Relaxed point defects in TlSrVO4 (P212121)

Each is one defect in a periodic cell, named by the atoms that it adds and removes. Nearby atoms may have rearranged, and its site needn't be the most stable one. Unless it was free, the lattice is the bulk crystal's, which may come from another functional.

O in place of one V atom (O33Sr8Tl8V7, charge -2, atomic moments summing to 0.8 μB), loosely relaxed in r2SCAN:
56
Lattice="5.8633 -7.5717 0 -5.8633 -7.5717 0 0 0 -10.0103" pbc="T T T"
O -0.388 -13.282 -9.375
O -3.091 -10.98 -9.267
O -0.424 -5.731 -9.295
V -0.077 -14.959 -9.188
O 2.97 -10.986 -9.201
V -0.13 -7.419 -9.168
Tl -0.139 -3.174 -9.24
Tl -0.336 -10.799 -8.824
O 4.39 -7.995 -8.401
O -4.428 -7.704 -8.417
O -1.492 -8.037 -8.31
O 1.359 -7.756 -8.35
Sr 2.935 -5.761 -8.053
Sr -2.79 -5.722 -7.952
Sr -3.221 -9.555 -7.033
Sr 2.986 -9.436 -7.003
O -1.742 -11.673 -6.758
O 1.272 -4.354 -6.799
O 1.554 -11.416 -6.566
O -1.496 -3.963 -6.625
O 0.543 -10.373 -6.326
Tl 0.046 -13.471 -5.894
O -2.913 -7.053 -5.777
V 0.024 -3.7 -5.828
O 2.991 -7.124 -5.736
Tl 0.192 -7.021 -5.734
O 0.384 -2.034 -5.705
O 1.026 -9.486 -5.305
Tl -2.329 -11.909 -4.572
O -2.514 -9.432 -4.475
O 3.565 -9.441 -4.295
Tl 2.558 -11.819 -4.223
V -2.836 -7.753 -4.214
O 0.019 -4.325 -4.223
V 3.081 -7.799 -4.145
O -0.123 -11.961 -3.985
O 1.546 -7.6 -3.343
O -4.294 -7.508 -3.325
O -1.468 -7.217 -3.318
O 4.343 -7.127 -3.216
Sr -0.078 -1.893 -3.078
Sr -0.173 -9.586 -2.999
Sr 0.138 -5.702 -2.102
Sr 0.101 -13.246 -1.951
O 1.53 -10.936 -1.655
O 1.445 -3.408 -1.744
O -1.561 -11.253 -1.58
O -1.496 -3.759 -1.583
V 2.783 -4.03 -0.869
Tl 2.771 -8.286 -0.814
Tl -3.071 -8.248 -0.822
O -0.032 -8 -0.774
V -3.008 -4.039 -0.791
O 0.013 -0.448 -0.782
O 2.484 -5.72 -0.711
O -3.351 -5.715 -0.602

O in place of one V atom (O33Sr8Tl8V7, charge -4, atomic moments summing to 0.8 μB), loosely relaxed in r2SCAN:
56
Lattice="5.8633 -7.5717 0 -5.8633 -7.5717 0 0 0 -10.0103" pbc="T T T"
O -0.409 -5.727 -9.35
O -0.431 -13.317 -9.303
O 3.032 -10.98 -9.295
V -0.103 -14.992 -9.173
O -3.067 -10.962 -9.245
V -0.117 -7.419 -9.234
Tl -0.134 -3.169 -9.236
O 4.387 -8.081 -8.388
O -1.482 -8.036 -8.386
O -4.43 -7.754 -8.445
O 1.381 -7.718 -8.43
Tl -0.093 -10.906 -8.077
Sr 2.986 -5.754 -8.016
Sr -2.764 -5.743 -7.986
Sr 2.757 -9.545 -7.134
Sr -3.094 -9.59 -6.981
O 1.6 -11.901 -6.8
O 1.324 -4.246 -6.814
O -1.697 -11.709 -6.672
O -1.422 -3.801 -6.713
Tl -0.067 -13.62 -5.854
O 0.189 -9.269 -5.76
O 2.927 -7.275 -5.787
O -2.844 -7.197 -5.823
Tl 0.121 -6.872 -5.76
V 0.064 -3.586 -5.848
O 0.479 -1.942 -5.676
O 1.429 -9.526 -5.043
Tl 2.22 -11.759 -4.584
Tl 3.331 -4.505 -4.399
O -2.645 -9.449 -4.289
O 0.013 -4.227 -4.25
V 3.016 -7.916 -4.176
V -2.852 -7.749 -4.196
O 3.631 -9.532 -4.143
O -0.043 -11.99 -3.991
O -1.444 -7.193 -3.374
O 1.561 -7.518 -3.276
O -4.302 -7.386 -3.33
O 4.311 -7.162 -3.311
Sr -0.189 -9.602 -3.141
Sr -0.035 -1.849 -3.077
Sr 0.175 -5.671 -2.153
Sr 0.068 -13.216 -1.94
O 1.563 -10.925 -1.729
O -1.478 -3.811 -1.65
O 1.451 -3.394 -1.698
O -1.565 -11.225 -1.612
Tl 2.753 -8.29 -0.896
V -2.996 -4.055 -0.872
Tl -3.057 -8.258 -0.786
O -0.035 -7.98 -0.843
V 2.813 -4.006 -0.839
O -0.026 -0.423 -0.798
O -3.38 -5.726 -0.651
O 2.534 -5.705 -0.687

O in place of one Tl atom (O33Sr8Tl7V8, charge +1), loosely relaxed in r2SCAN:
56
Lattice="5.8633 -7.5717 0 -5.8633 -7.5717 0 0 0 -10.0103" pbc="T T T"
O 3.107 -10.996 -9.386
O -0.446 -5.657 -9.421
O -0.38 -13.294 -9.342
V -0.103 -14.98 -9.191
O -2.921 -11.036 -9.191
Tl -0.149 -10.706 -9.248
V -0.136 -7.333 -9.225
Tl -0.019 -3.176 -9.185
O -4.434 -7.779 -8.49
O 4.383 -8.006 -8.357
O 1.362 -7.642 -8.401
O -1.469 -7.944 -8.325
Sr -2.92 -5.744 -8.018
Sr 3.147 -5.755 -7.924
O 1.356 -11.58 -7.175
Sr 2.854 -9.503 -7.127
Sr -3.14 -9.427 -7.036
O 1.402 -4.287 -6.714
O -1.336 -11.422 -6.541
O -1.587 -4.074 -6.32
V 0.253 -11.22 -5.915
O -3.209 -7.104 -5.884
Tl 0.118 -7.063 -5.872
O 2.845 -7.255 -5.76
V 0.093 -3.659 -5.809
O 0.355 -2.004 -5.737
O 0.582 -9.597 -5.578
O 1.214 -12.406 -4.671
O 3.37 -9.629 -4.339
O -2.327 -9.117 -4.266
V -2.985 -7.526 -4.261
V 2.951 -7.915 -4.182
Tl 3.063 -4.413 -4.239
O 0.163 -4.188 -4.166
O 0.01 -11.821 -4.061
Tl -2.43 -4.284 -4.14
O -1.822 -6.342 -3.587
O 1.439 -7.607 -3.397
O -4.405 -7.485 -3.311
O 4.216 -7.22 -3.289
Sr -0.079 -1.821 -3.016
Sr -0.158 -9.511 -2.883
Sr 0.051 -13.332 -2
Sr 0.178 -5.692 -2.041
O -1.67 -3.833 -2.027
O -1.61 -11.322 -1.704
O 1.423 -11.038 -1.683
O 1.389 -3.432 -1.564
V -3.046 -4.099 -0.924
Tl -3.117 -8.281 -0.804
Tl 2.829 -8.279 -0.769
O -0.096 -7.951 -0.836
V 2.807 -4.06 -0.796
O -0.089 -0.456 -0.801
O -3.392 -5.744 -0.677
O 2.525 -5.742 -0.673

O in place of one Tl atom (O33Sr8Tl7V8, charge -1), loosely relaxed in r2SCAN:
56
Lattice="5.8633 -7.5717 0 -5.8633 -7.5717 0 0 0 -10.0103" pbc="T T T"
O -0.409 -13.247 -9.342
O 3.004 -10.943 -9.266
Tl -0.182 -10.691 -9.28
O -0.423 -5.684 -9.339
V -0.094 -14.924 -9.186
O -2.964 -11.021 -9.192
V -0.097 -7.357 -9.157
Tl -0.138 -3.15 -9.247
O 4.395 -7.982 -8.37
O -4.444 -7.699 -8.428
O -1.452 -7.994 -8.308
O 1.393 -7.66 -8.32
Sr -2.849 -5.756 -7.93
Sr 3.092 -5.738 -7.906
O 1.282 -11.517 -7.248
Sr -3.215 -9.463 -7.026
Sr 2.893 -9.448 -7.027
O 1.372 -4.279 -6.719
O -1.51 -11.385 -6.571
O -1.505 -3.943 -6.61
O 1.219 -12.583 -6.189
V -0.011 -11.243 -5.763
O -2.8 -7.236 -5.772
O 2.911 -7.172 -5.757
Tl 0.108 -7.031 -5.766
V 0.035 -3.639 -5.846
O 0.356 -1.981 -5.708
O 0.473 -9.608 -5.529
O 3.411 -9.495 -4.371
O -2.631 -9.527 -4.297
V -2.847 -7.829 -4.163
V 3.045 -7.829 -4.167
Tl -2.758 -4.468 -4.152
Tl 2.982 -4.49 -4.17
O -0.025 -4.243 -4.22
O -0.246 -11.784 -4.141
O 1.535 -7.596 -3.339
O -4.301 -7.465 -3.304
O -1.459 -7.267 -3.295
O 4.337 -7.199 -3.236
Sr -0.082 -1.85 -3.066
Sr -0.161 -9.506 -2.924
Sr 0.13 -13.274 -2.069
Sr 0.148 -5.725 -2.044
O 1.505 -11.018 -1.701
O -1.514 -3.786 -1.669
O 1.458 -3.425 -1.653
O -1.563 -11.332 -1.608
Tl -3.08 -8.25 -0.785
Tl 2.837 -8.263 -0.801
O 0.007 -7.979 -0.755
V -3.003 -4.058 -0.822
V 2.806 -4.066 -0.791
O -0.016 -0.404 -0.792
O -3.331 -5.728 -0.601
O 2.485 -5.742 -0.633

O in place of one Tl atom (O33Sr8Tl7V8, charge -3), loosely relaxed in r2SCAN:
56
Lattice="5.8633 -7.5717 0 -5.8633 -7.5717 0 0 0 -10.0103" pbc="T T T"
O -0.399 -13.237 -9.421
O -0.417 -5.621 -9.404
V -0.087 -14.914 -9.199
O -2.947 -11.076 -9.23
O 2.968 -10.99 -9.23
V -0.078 -7.291 -9.199
Tl -0.126 -3.147 -9.192
Tl -0.175 -10.641 -9.116
O -4.421 -7.665 -8.456
O 4.416 -7.988 -8.381
O -1.443 -7.931 -8.355
O 1.419 -7.613 -8.388
Sr -2.833 -5.71 -7.901
Sr 3.382 -5.639 -7.647
Sr 2.728 -9.519 -6.952
Sr -3.21 -9.401 -7.003
O -1.369 -10.957 -6.835
O 1.584 -11.719 -6.72
O 1.509 -4.203 -6.647
O -1.38 -3.907 -6.643
O -0.481 -13.225 -6.22
V 0.013 -11.624 -5.918
Tl 0.124 -7.318 -5.857
O -2.907 -7.164 -5.75
V 0.119 -3.634 -5.799
O 2.855 -7.244 -5.723
O 0.401 -1.967 -5.639
O 0.598 -9.579 -5.538
O -2.636 -9.482 -4.313
O 3.472 -9.507 -4.266
Tl -2.949 -4.424 -4.306
V -2.864 -7.793 -4.151
Tl 3.18 -4.511 -4.189
O 0.027 -4.218 -4.179
O -0.043 -11.762 -4.132
V 3.057 -7.843 -4.126
O 1.579 -7.575 -3.264
O -1.47 -7.241 -3.297
O 4.361 -7.158 -3.252
O -4.296 -7.468 -3.241
Sr -0.084 -9.521 -3.136
Sr -0.082 -1.848 -3.047
Sr 0.157 -13.237 -2.085
Sr 0.144 -5.692 -2.112
O -1.558 -11.299 -1.669
O 1.537 -10.981 -1.699
O -1.487 -3.726 -1.627
O 1.468 -3.36 -1.646
Tl -3.041 -8.254 -0.791
O 0.001 -7.935 -0.78
O 2.473 -5.741 -0.837
V 2.819 -4.067 -0.844
V -2.987 -4.041 -0.826
O -0.012 -0.41 -0.794
Tl 2.812 -8.235 -0.733
O -3.31 -5.719 -0.664

O in place of one Tl atom (O33Sr8Tl7V8, charge -2, atomic moments summing to 0.8 μB), loosely relaxed in r2SCAN:
56
Lattice="5.8633 -7.5717 0 -5.8633 -7.5717 0 0 0 -10.0103" pbc="T T T"
O -0.35 -13.247 -9.408
O -0.48 -5.621 -9.411
V -0.067 -14.932 -9.199
O -2.915 -10.984 -9.209
O 2.917 -10.977 -9.235
V -0.092 -7.27 -9.153
Tl -0.145 -3.131 -9.209
Tl -0.134 -10.644 -9.116
O -4.403 -7.713 -8.463
O 4.406 -8.012 -8.424
O -1.423 -7.912 -8.267
O 1.394 -7.509 -8.283
Sr -2.916 -5.689 -7.915
Sr 3.304 -5.716 -7.77
Sr 2.776 -9.456 -6.972
Sr -3.139 -9.431 -7.004
O 1.488 -11.626 -6.69
O -1.4 -11.214 -6.713
O 1.425 -4.348 -6.685
O -1.43 -3.908 -6.638
O -0.365 -13.607 -6.361
V -0.051 -12.03 -5.969
Tl 0.186 -7.101 -5.853
O -2.838 -7.118 -5.764
V 0.094 -3.672 -5.827
O 2.838 -7.13 -5.693
O 0.462 -2.023 -5.673
O 0.629 -9.194 -5.545
O -2.573 -9.462 -4.361
O 3.467 -9.458 -4.324
Tl -2.894 -4.388 -4.278
O -0.043 -11.835 -4.227
V -2.826 -7.772 -4.174
O -0.013 -4.271 -4.205
V 3.046 -7.796 -4.121
Tl 3.064 -4.423 -4.135
O -4.275 -7.475 -3.289
O -1.447 -7.23 -3.288
O 1.593 -7.551 -3.204
O 4.36 -7.149 -3.238
Sr -0.105 -9.515 -3.128
Sr -0.08 -1.837 -3.07
Sr 0.17 -13.251 -2.081
Sr 0.128 -5.685 -2.045
O -1.544 -11.32 -1.653
O 1.51 -10.967 -1.718
O 1.49 -3.387 -1.661
O -1.503 -3.69 -1.631
Tl -3.046 -8.239 -0.794
Tl 2.815 -8.218 -0.777
V -3.008 -4.016 -0.839
V 2.837 -4.042 -0.8
O 0.019 -0.407 -0.803
O 0.024 -7.962 -0.713
O -3.319 -5.697 -0.69
O 2.492 -5.712 -0.671

Sr in place of one O atom (O31Sr9Tl8V8, charge +2), loosely relaxed in r2SCAN:
56
Lattice="5.8633 -7.5717 0 -5.8633 -7.5717 0 0 0 -10.0103" pbc="T T T"
O -0.296 -13.14 -9.496
Tl -0.137 -3.113 -9.396
V -0.075 -14.816 -9.271
Tl -0.059 -10.736 -9.337
O -0.403 -5.649 -9.322
O -2.978 -11.008 -9.227
O 2.972 -11.042 -9.198
V -0.125 -7.321 -9.155
O 4.36 -7.775 -8.481
O -4.514 -7.581 -8.361
O -1.518 -7.983 -8.343
O 1.225 -7.719 -8.145
Sr -2.844 -5.734 -7.991
Sr 3.018 -5.697 -7.956
Sr -3.445 -9.523 -7.287
Sr 3.333 -9.462 -7.087
O -1.404 -11.396 -6.717
O 1.406 -4.243 -6.704
O 1.38 -10.855 -6.573
O -1.505 -4.19 -6.565
Sr -0.29 -9.002 -6.512
O 0.059 -1.959 -6.244
V 0.079 -11.737 -5.865
V -0.01 -3.625 -5.943
O -2.858 -7.155 -5.836
Tl 0.138 -14.629 -5.675
O 2.932 -7.187 -5.75
Tl 0.383 -6.355 -5.274
O -2.037 -9.415 -4.601
O 3.445 -9.502 -4.369
V -2.685 -7.827 -4.269
V 3.053 -7.848 -4.16
Tl -2.866 -4.411 -4.189
Tl 3.114 -4.292 -4.177
O 0.078 -4.032 -4.242
O 0.011 -11.77 -4.134
O -4.204 -7.823 -3.45
O 1.496 -7.647 -3.391
O -1.472 -7.081 -3.307
O 4.324 -7.167 -3.236
Sr -0.192 -1.898 -2.896
Sr -0.145 -9.523 -2.737
Sr 0.167 -13.248 -2.09
Sr 0.113 -5.663 -1.927
O -1.557 -11.338 -1.646
O 1.475 -11.008 -1.601
O -1.507 -3.71 -1.621
O 1.449 -3.447 -1.638
Tl -3.07 -8.246 -0.91
Tl 2.85 -8.235 -0.8
V -2.997 -4.064 -0.8
V 2.819 -4.079 -0.806
O 0.058 -0.37 -0.833
O 0.04 -7.942 -0.737
O -3.269 -5.746 -0.686
O 2.488 -5.749 -0.606

Sr in place of one O atom (O31Sr9Tl8V8, charge +4), loosely relaxed in r2SCAN:
56
Lattice="5.8633 -7.5717 0 -5.8633 -7.5717 0 0 0 -10.0103" pbc="T T T"
O -0.372 -13.115 -9.465
Tl -0.072 -10.733 -9.41
Tl -0.146 -3.129 -9.373
V -0.095 -14.777 -9.228
O -2.966 -11.025 -9.211
O 2.958 -11.025 -9.193
O -0.307 -5.7 -9.227
V -0.094 -7.386 -9.119
O 4.335 -7.785 -8.484
O -1.485 -8.03 -8.289
O -4.561 -7.484 -8.247
O 1.255 -7.85 -8.128
Sr -2.741 -5.717 -7.998
Sr 2.898 -5.729 -8.003
Sr -3.434 -9.448 -7.378
Sr 3.234 -9.449 -7.148
O -1.338 -11.613 -6.603
O 1.33 -11.248 -6.582
O 1.385 -4.079 -6.633
O -1.437 -4.016 -6.578
Sr -0.219 -9.182 -6.541
O 0.102 -1.712 -6.003
V 0.078 -12.111 -5.851
V -0.004 -3.45 -5.859
O 2.948 -7.168 -5.823
O -2.85 -7.064 -5.84
Tl 0.247 -14.735 -5.609
Tl 0.307 -6.345 -5.372
O -1.968 -9.392 -4.736
O 3.262 -9.485 -4.443
V -2.677 -7.842 -4.332
O 0.007 -11.679 -4.24
V 3.045 -7.801 -4.232
O 0.021 -4.01 -4.226
Tl -2.813 -4.404 -4.099
Tl 2.995 -4.202 -4.124
O -4.276 -7.911 -3.644
O 4.482 -7.216 -3.46
O 1.53 -7.478 -3.417
O -1.531 -7.114 -3.288
Sr -0.232 -1.903 -2.781
Sr -0.105 -9.438 -2.727
Sr 0.095 -13.231 -2.05
Sr 0.143 -5.681 -1.914
O -1.539 -11.28 -1.656
O 1.448 -11.029 -1.609
O -1.521 -3.75 -1.604
O 1.461 -3.442 -1.635
Tl -3.065 -8.212 -0.951
Tl 2.877 -8.23 -0.822
V -3.02 -4.07 -0.785
V 2.84 -4.059 -0.808
O 0.084 -0.314 -0.797
O 0.057 -7.954 -0.72
O -3.286 -5.746 -0.627
O 2.536 -5.739 -0.649

Sr in place of one O atom (O31Sr9Tl8V8, charge +3, atomic moments summing to 0.8 μB), loosely relaxed in r2SCAN:
56
Lattice="5.8633 -7.5717 0 -5.8633 -7.5717 0 0 0 -10.0103" pbc="T T T"
O -0.33 -13.122 -9.478
Tl -0.069 -10.726 -9.386
Tl -0.151 -3.121 -9.388
V -0.08 -14.791 -9.252
O -0.37 -5.668 -9.293
O -2.973 -11.021 -9.216
O 2.956 -11.048 -9.192
V -0.106 -7.346 -9.155
O 4.358 -7.774 -8.474
O -1.517 -8.006 -8.373
O -4.53 -7.528 -8.309
O 1.225 -7.764 -8.123
Sr -2.76 -5.744 -8.012
Sr 2.97 -5.708 -7.969
Sr -3.462 -9.497 -7.339
Sr 3.272 -9.448 -7.113
O -1.362 -11.489 -6.672
O 1.382 -4.166 -6.666
O -1.478 -4.098 -6.569
O 1.332 -10.897 -6.518
Sr -0.329 -9.062 -6.54
O 0.088 -1.839 -6.094
V 0.106 -11.894 -5.861
O -2.826 -7.169 -5.874
V -0.014 -3.541 -5.887
O 2.967 -7.191 -5.77
Tl 0.162 -14.691 -5.677
Tl 0.384 -6.359 -5.329
O -2.006 -9.428 -4.634
O 3.399 -9.5 -4.371
V -2.683 -7.848 -4.308
O 0.001 -11.745 -4.16
V 3.056 -7.836 -4.174
Tl 3.076 -4.268 -4.152
O 0.039 -4.036 -4.225
Tl -2.837 -4.406 -4.143
O -4.248 -7.862 -3.569
O 1.509 -7.58 -3.401
O 4.391 -7.188 -3.311
O -1.506 -7.092 -3.317
Sr -0.209 -1.903 -2.837
Sr -0.129 -9.49 -2.738
Sr 0.141 -13.24 -2.077
Sr 0.128 -5.674 -1.935
O -1.552 -11.317 -1.645
O 1.464 -11.015 -1.606
O -1.515 -3.731 -1.613
O 1.45 -3.449 -1.629
Tl -3.069 -8.235 -0.939
Tl 2.867 -8.233 -0.812
V -3.01 -4.071 -0.795
V 2.825 -4.077 -0.803
O 0.079 -0.341 -0.815
O 0.074 -7.944 -0.741
O -3.281 -5.75 -0.675
O 2.504 -5.751 -0.618

Sr in place of one Tl atom (O32Sr9Tl7V8, charge +1), loosely relaxed in r2SCAN:
56
Lattice="5.8633 -7.5717 0 -5.8633 -7.5717 0 0 0 -10.0103" pbc="T T T"
O -0.48 -13.194 -9.379
O -0.35 -5.661 -9.35
O -2.939 -10.945 -9.25
O 2.923 -10.953 -9.221
Tl -0.13 -10.699 -9.221
V -0.089 -7.346 -9.209
Tl -0.117 -3.107 -9.235
V -0.116 -14.848 -9.129
O -1.478 -7.944 -8.377
O 1.392 -7.68 -8.371
O 4.395 -7.886 -8.265
O -4.579 -7.483 -8.125
Sr -2.737 -5.678 -7.972
Sr 2.964 -5.659 -8.014
Sr -3.068 -9.473 -7.082
Sr 2.788 -9.469 -7.068
O 1.272 -12.062 -6.713
O -1.47 -11.465 -6.651
O 1.391 -4.111 -6.69
O -1.453 -3.822 -6.628
V 0.046 -11.226 -5.852
O -2.998 -7.165 -5.785
O 3.064 -7.164 -5.827
Tl 0.172 -6.962 -5.779
V 0.045 -3.48 -5.83
Sr 0.257 -14.482 -5.692
O 0.498 -9.576 -5.655
O 0.347 -1.788 -5.669
O -2.477 -9.476 -4.39
O -0.067 -11.977 -4.301
O 3.355 -9.469 -4.343
V -2.818 -7.809 -4.191
V 3.099 -7.787 -4.213
Tl -2.768 -4.415 -4.172
Tl 2.986 -4.414 -4.216
O -0.023 -4.124 -4.232
O 4.531 -7.186 -3.455
O -4.339 -7.506 -3.411
O 1.609 -7.455 -3.39
O -1.464 -7.178 -3.341
Sr -0.09 -9.472 -2.985
Sr -0.137 -1.887 -2.888
Sr 0.174 -5.665 -2.057
Sr 0.124 -13.24 -1.991
O -1.507 -11.255 -1.663
O 1.493 -10.99 -1.696
O 1.5 -3.389 -1.7
O -1.524 -3.741 -1.632
Tl -3.019 -8.214 -0.821
Tl 2.794 -8.227 -0.783
O 0.019 -7.957 -0.812
V -3.024 -4.031 -0.809
V 2.861 -4.004 -0.847
O 2.548 -5.683 -0.685
O 0.066 -0.389 -0.698
O -3.344 -5.703 -0.608

V in place of one O atom (O31Sr8Tl8V9, charge +1, atomic moments summing to 3.5 μB), loosely relaxed in r2SCAN:
56
Lattice="5.8633 -7.5717 0 -5.8633 -7.5717 0 0 0 -10.0103" pbc="T T T"
O -0.448 -13.265 -9.342
O -2.915 -10.917 -9.272
O -0.348 -5.666 -9.31
V -0.1 -14.932 -9.2
O 2.931 -10.925 -9.215
V -0.082 -7.354 -9.167
Tl -0.109 -3.117 -9.234
Tl -0.173 -10.717 -9.094
O -1.472 -7.977 -8.356
O -4.45 -7.648 -8.426
O 4.435 -8.009 -8.256
O 1.399 -7.7 -8.335
Sr -2.734 -5.676 -8.01
Sr 2.929 -5.641 -8.044
Sr 2.689 -9.569 -7.028
Sr -3.144 -9.441 -7.022
O -1.564 -11.455 -6.704
O 1.38 -4.186 -6.708
O -1.432 -3.818 -6.672
O 1.437 -12.04 -6.606
Tl 5.4 -7.194 -6.117
V -0.023 -11.165 -5.936
O 2.972 -7.267 -5.763
O -2.87 -6.971 -5.777
V 0.048 -3.555 -5.838
Tl 0.148 -6.997 -5.745
O 0.382 -1.87 -5.686
O 0.488 -9.592 -5.409
V -4.348 -5.76 -5.093
O -2.754 -9.384 -4.325
Tl 3.2 -4.438 -4.279
O 3.524 -9.454 -4.189
O -0.082 -4.153 -4.211
V 3.054 -7.803 -4.092
V -2.806 -7.687 -4.137
Tl -2.589 -4.157 -3.91
O -4.36 -7.093 -3.458
O 1.556 -7.526 -3.302
O -1.414 -7.188 -3.277
O 4.366 -7.081 -3.283
Sr 0.06 -1.769 -3.015
Sr -0.153 -9.418 -2.897
Sr 0.214 -5.642 -2.036
Sr 0.089 -13.207 -1.918
O -1.528 -11.247 -1.724
O 1.477 -10.968 -1.692
O -1.562 -3.729 -1.678
O 1.473 -3.361 -1.674
V 2.853 -3.979 -0.867
Tl 2.8 -8.245 -0.756
O 0.02 -7.95 -0.768
V -3.049 -4.002 -0.794
O -0.018 -0.388 -0.799
Tl -3.006 -8.212 -0.717
O 2.545 -5.657 -0.675
O -3.364 -5.667 -0.583

V in place of one O atom (O31Sr8Tl8V9, charge +3, atomic moments summing to 3.5 μB), loosely relaxed in r2SCAN:
56
Lattice="5.8633 -7.5717 0 -5.8633 -7.5717 0 0 0 -10.0103" pbc="T T T"
Tl -0.079 -10.803 -9.61
O -0.208 -13.105 -9.517
Tl -0.087 -3.095 -9.392
V -0.037 -14.789 -9.27
O -3.053 -11.086 -9.159
V -0.07 -7.416 -9.231
O -0.254 -5.731 -9.236
O 2.976 -11.096 -9.142
O 4.4 -7.721 -8.462
O -4.468 -7.589 -8.388
O -1.407 -8.104 -8.307
O 1.312 -7.978 -8.282
Sr -2.677 -5.818 -8.001
Sr 2.799 -5.815 -7.997
V -0.01 -9.347 -7.407
Sr -3.369 -9.474 -7.132
Sr 3.447 -9.451 -7.063
O -1.284 -10.718 -6.66
O 1.474 -4.256 -6.559
O -1.422 -4.174 -6.553
O 1.31 -10.334 -6.328
O 0.137 -1.944 -5.879
Tl 0.129 -14.5 -5.777
V 0.056 -11.428 -5.783
O -3.006 -7.23 -5.85
O 3.001 -7.223 -5.809
V 0.047 -3.666 -5.812
Tl 0.125 -6.832 -5.504
O -2.603 -9.481 -4.296
O 3.422 -9.498 -4.318
V -2.884 -7.799 -4.225
V 3.025 -7.838 -4.199
O 0.02 -4.201 -4.17
O -0.075 -11.661 -4.105
Tl -2.823 -4.382 -4.136
Tl 2.929 -4.408 -4.108
O 1.452 -7.575 -3.472
O -4.396 -7.474 -3.439
O -1.494 -7.147 -3.421
O 4.329 -7.163 -3.311
Sr -0.143 -1.877 -2.963
Sr -0.24 -9.445 -2.854
Sr 0.143 -13.272 -2.128
Sr 0.086 -5.675 -2.016
O -1.526 -3.665 -1.598
O 1.452 -3.457 -1.615
O -1.509 -11.273 -1.504
O 1.418 -11.038 -1.527
Tl -3.109 -8.284 -0.867
Tl 2.92 -8.273 -0.865
O -0.018 -7.95 -0.835
V -2.99 -4.072 -0.76
V 2.808 -4.089 -0.76
O 0.044 -0.373 -0.82
O -3.141 -5.765 -0.669
O 2.516 -5.772 -0.629

V in place of one O atom (O31Sr8Tl8V9, charge +5, atomic moments summing to 1.8 μB), loosely relaxed in r2SCAN:
56
Lattice="5.8633 -7.5717 0 -5.8633 -7.5717 0 0 0 -10.0103" pbc="T T T"
Tl -0.087 -10.834 -9.771
O -0.307 -13.067 -9.39
Tl -0.09 -3.087 -9.339
V -0.065 -14.76 -9.218
O -3.03 -10.978 -9.2
O 3.017 -11.007 -9.174
V -0.059 -7.564 -9.104
O -0.241 -5.911 -8.94
O 4.371 -7.738 -8.45
O -4.498 -7.549 -8.326
O -1.314 -8.418 -8.16
O 1.23 -8.335 -8.115
Sr -2.749 -5.697 -7.965
Sr 2.911 -5.673 -7.97
V -0.004 -9.675 -7.467
Sr -3.358 -9.422 -7.106
Sr 3.344 -9.42 -7.044
O -1.273 -11.02 -6.756
O 1.3 -10.946 -6.717
O 1.438 -4.101 -6.568
O -1.4 -4.053 -6.548
V 0.031 -11.796 -5.883
O -3.013 -7.12 -5.849
O 2.989 -7.143 -5.844
V 0.035 -3.511 -5.793
O 0.111 -1.748 -5.82
Tl 0.156 -14.602 -5.661
Tl 0.125 -6.698 -5.558
O -2.474 -9.43 -4.469
O 3.257 -9.444 -4.384
O 0.025 -11.532 -4.262
V -2.849 -7.773 -4.259
V 3.008 -7.759 -4.234
O 0.029 -4.101 -4.179
Tl -2.778 -4.366 -4.099
Tl 2.878 -4.308 -4.084
O -4.403 -7.539 -3.491
O 1.485 -7.429 -3.446
O 4.414 -7.166 -3.418
O -1.516 -7.121 -3.379
Sr -0.18 -9.353 -2.908
Sr -0.197 -1.861 -2.888
Sr 0.169 -13.293 -2.151
Sr 0.117 -5.676 -1.997
O 1.496 -3.437 -1.673
O -1.528 -3.709 -1.622
O -1.469 -11.283 -1.544
O 1.39 -11.001 -1.537
Tl -3.139 -8.225 -0.888
Tl 2.976 -8.19 -0.884
V -2.993 -4.029 -0.76
V 2.821 -4.049 -0.77
O 0.037 -0.299 -0.792
O -0.022 -7.96 -0.731
O -3.216 -5.706 -0.584
O 2.487 -5.718 -0.552

V in place of one O atom (O31Sr8Tl8V9, charge +7), loosely relaxed in r2SCAN:
56
Lattice="5.8633 -7.5717 0 -5.8633 -7.5717 0 0 0 -10.0103" pbc="T T T"
O -0.601 -13.088 -9.574
Tl -0.629 -10.255 -9.569
Tl -0.02 -3.143 -9.266
V -0.146 -14.793 -9.214
V 0.05 -7.496 -9.166
O -0.13 -5.798 -9.212
O -3.03 -10.989 -9.13
O 2.252 -11.426 -8.978
V 0.821 -12.372 -8.616
O 1.534 -7.913 -8.44
O -1.331 -8.162 -8.325
O 4.531 -7.853 -8.255
O -4.57 -6.54 -8.302
Sr 2.712 -5.76 -7.987
Sr -2.154 -5.878 -7.695
O 0.257 -11.93 -7.065
Sr 3.008 -9.353 -7.033
Sr -3.114 -9.476 -6.922
O -1.433 -3.793 -6.703
O 1.418 -4.153 -6.548
O 2.941 -7.169 -5.751
O -3.066 -7.149 -5.825
V 0.017 -3.497 -5.813
O 0.354 -1.825 -5.718
Tl 0.049 -14.556 -5.595
Tl 0.277 -6.883 -5.545
V 0.752 -11.504 -5.35
O 0.989 -9.892 -5.407
O -2.493 -9.396 -4.415
O 3.472 -9.475 -4.314
O -0.387 -11.75 -4.207
V 3.021 -7.825 -4.152
V -2.913 -7.734 -4.213
O -0.268 -4.156 -4.195
Tl -2.605 -4.278 -4.121
Tl 2.784 -4.322 -4.039
O -4.409 -7.506 -3.364
O 1.481 -7.55 -3.375
O 4.322 -7.182 -3.252
O -1.608 -7.002 -3.348
Sr -0.294 -9.355 -3.025
Sr -0.168 -1.854 -2.894
Sr -0.09 -13.21 -2.137
Sr 0.136 -5.725 -1.998
O 1.369 -10.933 -1.813
O -1.792 -3.924 -1.701
O -1.65 -11.108 -1.597
O 1.329 -3.442 -1.55
Tl -3.048 -8.097 -1.016
V 2.571 -11.649 -0.9
Tl 2.772 -8.278 -0.922
O 0.006 -8.104 -0.785
O -3.758 -5.689 -0.823
V 2.747 -4.019 -0.769
O 2.571 -5.709 -0.691
O 0.074 -0.461 -0.639
